Relaxed crystal structures

Sc3Te2Se2 (C2/m), relaxed in r2SCAN+rVV10:
{"group": "C2/m", "cell": {"a": 13.019, "b": 3.906, "c": 6.976, "beta": 98.84}, "sites": [["Sc", "2a", 0, 0, 0], ["Sc", "4i", 0.2466, 0, 0.7597], ["Te", "4i", 0.1193, 0, 0.3804], ["Se", "4i", 0.3734, 0, 0.1122]]}

CoSnAs (Pmn21), relaxed in r2SCAN+rVV10:
{"group": "Pmn2_1", "cell": {"a": 3.039, "b": 5.581, "c": 6.169}, "sites": [["Co", "2a", 0, 0.2119, 0], ["Sn", "2a", 0, 0.4375, 0.3668], ["As", "2a", 0, 0.0571, 0.6466]]}

CaCo2Si3 (Cmcm), relaxed in r2SCAN+rVV10:
{"group": "Cmcm", "cell": {"a": 9.497, "b": 7.191, "c": 4.962}, "sites": [["Ca", "4c", 0, 0.1558, 0.25], ["Co", "8e", 0.3041, 0, 0], ["Si", "4c", 0, 0.5708, 0.25], ["Si", "8g", 0.1952, 0.7812, 0.25]]}

Dy3Co3Zn (Cmcm), relaxed in r2SCAN+rVV10:
{"group": "Cmcm", "cell": {"a": 4.297, "b": 9.799, "c": 12.274}, "sites": [["Dy", "4c", 0, -0.0113, 0.25], ["Dy", "8f", 0, 0.2793, 0.1056], ["Co", "4c", 0, 0.6823, 0.25], ["Co", "8f", 0, 0.4301, 0.5868], ["Zn", "4a", 0, 0, 0]]}

Zr3Cu4Ge2 (P-62m), relaxed in r2SCAN+rVV10:
{"group": "P-62m", "cell": {"a": 6.382, "c": 3.996}, "sites": [["Zr", "3f", 0.4081, 0, 0], ["Cu", "1a", 0, 0, 0], ["Cu", "3g", 0.7617, 0, 0.5], ["Ge", "2d", "1/3", "2/3", 0.5]]}

Na2ZnGe3 (Cm), relaxed in r2SCAN+rVV10:
{"group": "Cm", "cell": {"a": 10.258, "b": 4.455, "c": 7.263, "beta": 134.23}, "sites": [["Na", "2a", 0, 0, 0], ["Na", "2a", 0.499, 0, 0.6359], ["Zn", "2a", 0.6707, 0, 0.4045], ["Ge", "2a", 0.1739, 0, 0.5803], ["Ge", "2a", 0.3207, 0, 0.0395], ["Ge", "2a", 0.8178, 0, 0.2309]]}

CaCo2Si3 (I4/mmm), relaxed in r2SCAN+rVV10:
{"group": "I4/mmm", "cell": {"a": 3.893, "c": 23.603}, "sites": [["Ca", "4e", 0, 0, 0.349], ["Co", "4e", 0, 0, 0.0971], ["Co", "4d", 0, 0.5, 0.25], ["Si", "4e", 0, 0, 0.1997], ["Si", "8g", 0, 0.5, 0.05]]}

NaCo2Si3 (Cmcm), relaxed in r2SCAN+rVV10:
{"group": "Cmcm", "cell": {"a": 9.503, "b": 7.207, "c": 4.909}, "sites": [["Na", "4c", 0, 0.1378, 0.25], ["Co", "8e", 0.3032, 0, 0], ["Si", "4c", 0, 0.5702, 0.25], ["Si", "8g", 0.2002, 0.7756, 0.25]]}
